Relaxed surfaces of AgGaSe2 (I-42d)

Miller indices refer to the conventional cell with roughly a = 6.0 Å, c = 11.0 Å. A slab's termination, or an adsorbate's site, needn't be the most stable one. Unless it was free, the lattice is the bulk crystal's, which may come from another functional.

A (110) slab (6 Ag, 6 Ga and 12 Se atoms), relaxed in r2SCAN+rVV10:
24
Lattice="6.9096 0 0 -1.7201 6.6921 0 0 0 25.2504" pbc="T T F"
Se 2.987 5.91 6.744
Se 0.061 2.423 7.451
Ga 6.478 0.12 7.895
Ag 2.375 3.716 7.934
Ag 2.052 6.518 9.087
Se -0.575 5.77 9.339
Ga -0.828 3.356 9.469
Se 3.828 2.479 9.704
Se 0.326 2.584 11.46
Ga 2.629 3.29 11.643
Se 2.723 5.711 11.586
Ag 5.189 6.654 11.563
Ga 1.769 6.636 13.607
Se 3.583 2.365 13.665
Ag 6.049 3.308 13.688
Se -0.534 5.93 13.791
Se 2.968 5.826 15.546
Ga 0.032 0.01 15.781
Se 0.285 2.424 15.912
Ag 2.912 3.172 16.163
Ag 3.235 0.37 17.316
Ga 5.617 3.466 17.355
Se -0.799 5.769 17.8
Se 3.848 2.564 18.507

A (101) slab (6 Ag, 6 Ga and 12 Se atoms), relaxed in r2SCAN+rVV10 with the first 10 atoms held:
24
Lattice="5.9881 0 0 -2.994 6.2272 0 0 0 29.331" pbc="T T F"
Se 1.497 5.355 11.63
Ag 2.994 3.348 12.451
Se 1.31 1.431 13.107
Ag 0 5.742 13.763
Se -1.497 3.735 14.584
Ga 0 1.909 15.076
Se 1.684 6.219 15.732
Ga 2.994 4.302 16.388
Se 1.497 2.476 16.881
Ag 2.994 0.469 17.701
Se 0.899 4.208 7.576
Ag 2.841 5.618 8.097
Ag 2.7 2.877 8.876
Se 1.633 0.486 9.397
Ga 0.095 4.758 9.732
Se -1.28 2.891 10.494
Ga 0.004 0.94 11.138
Se -1.71 4.791 18.355
Ag 0.189 3.1 19.09
Se 4.625 0.997 19.719
Ga 2.998 5.267 20.359
Ga 2.651 1.369 20.934
Se 1.64 3.481 21.225
Se -1.416 5.863 22.034

A (102) slab (12 Ag, 12 Ga and 24 Se atoms), relaxed in r2SCAN+rVV10:
48
Lattice="5.9881 0 0 0 16.2075 0 0 0 24.7391" pbc="T T F"
Se 4.464 2.212 6.812
Se 4.82 6.025 7.084
Se 4.147 14.067 7.116
Se 4.526 9.858 7.503
Ag 5.433 0.005 7.782
Ga 5.573 3.893 7.866
Ag 5.658 12.241 8.014
Ga 5.711 7.945 8.137
Ag 3.349 1.687 9.109
Ag 3.204 5.599 9.128
Se 1.77 7.89 9.249
Ga 3.12 14.033 9.198
Se 1.38 3.709 9.4
Ga 3.055 9.995 9.408
Se 1.538 15.915 9.382
Se 1.766 11.985 9.458
Ag 0.084 7.737 11.238
Se 4.456 14.047 11.255
Ga 0.079 15.841 11.294
Se 4.698 1.655 11.394
Se 4.588 5.538 11.407
Se 4.382 9.735 11.406
Ag 5.919 11.897 11.356
Ga 0.088 3.623 11.45
Se 1.594 3.66 13.332
Ga 3.082 5.575 13.289
Se 1.704 7.543 13.345
Se 1.388 15.67 13.333
Ga 3.073 9.564 13.445
Ag 2.925 13.508 13.383
Ag 3.078 1.46 13.501
Se 1.462 11.358 13.484
Se 4.374 5.488 15.339
Se 4.76 13.42 15.281
Ga 0.061 15.41 15.331
Se 4.532 9.49 15.358
Se 4.764 1.308 15.49
Ga 0.126 11.372 15.541
Ag 0.21 3.599 15.611
Ag 0.354 7.51 15.63
Ga 2.717 1.252 16.603
Ag 2.664 13.164 16.726
Ga 2.579 5.304 16.873
Ag 2.439 9.193 16.957
Se 1.532 15.547 17.236
Se 1.153 11.338 17.623
Se 1.826 3.173 17.656
Se 1.47 6.986 17.927

A (211) slab (8 Ag, 8 Ga and 16 Se atoms), relaxed in r2SCAN+rVV10 with the first 14 atoms held:
32
Lattice="6.9096 0 0 -0.8746 10.8946 0 0 0 25.6162" pbc="T T F"
Se 5.475 2.986 10.614
Ga 6.035 9.249 11.101
Se 3.74 9.872 11.508
Ag 5.175 5.343 11.752
Se 2.718 6.159 12.239
Ag 4.315 1.437 12.402
Se 1.858 2.356 12.646
Ga 2.58 8.426 13.052
Se 0.285 9.152 13.214
Ga 1.72 4.52 13.702
Se 6.335 5.143 14.109
Ag 0.86 0.615 14.352
Se 5.312 1.43 14.84
Ag 6.035 7.603 15.003
Se 4.171 1.168 7.025
Ag 6.281 0.372 8.021
Ga 3.963 2.64 8.807
Se 1.912 3.821 8.896
Ag 2.885 10.65 9.207
Se 1.138 0.004 9.697
Se 5.797 7.254 9.848
Ga 0.893 2.305 10.435
Ag 0.972 5.982 10.352
Ga 4.797 3.661 15.067
Se 3.61 8.596 15.174
Se 2.731 4.374 15.885
Ag 2.005 6.95 16.315
Ga 3.28 10.7 16.381
Se 1.93 0.547 16.782
Ga -0.37 9.648 17.434
Se -0.123 7.372 17.575
Se 4.573 10.582 18.327
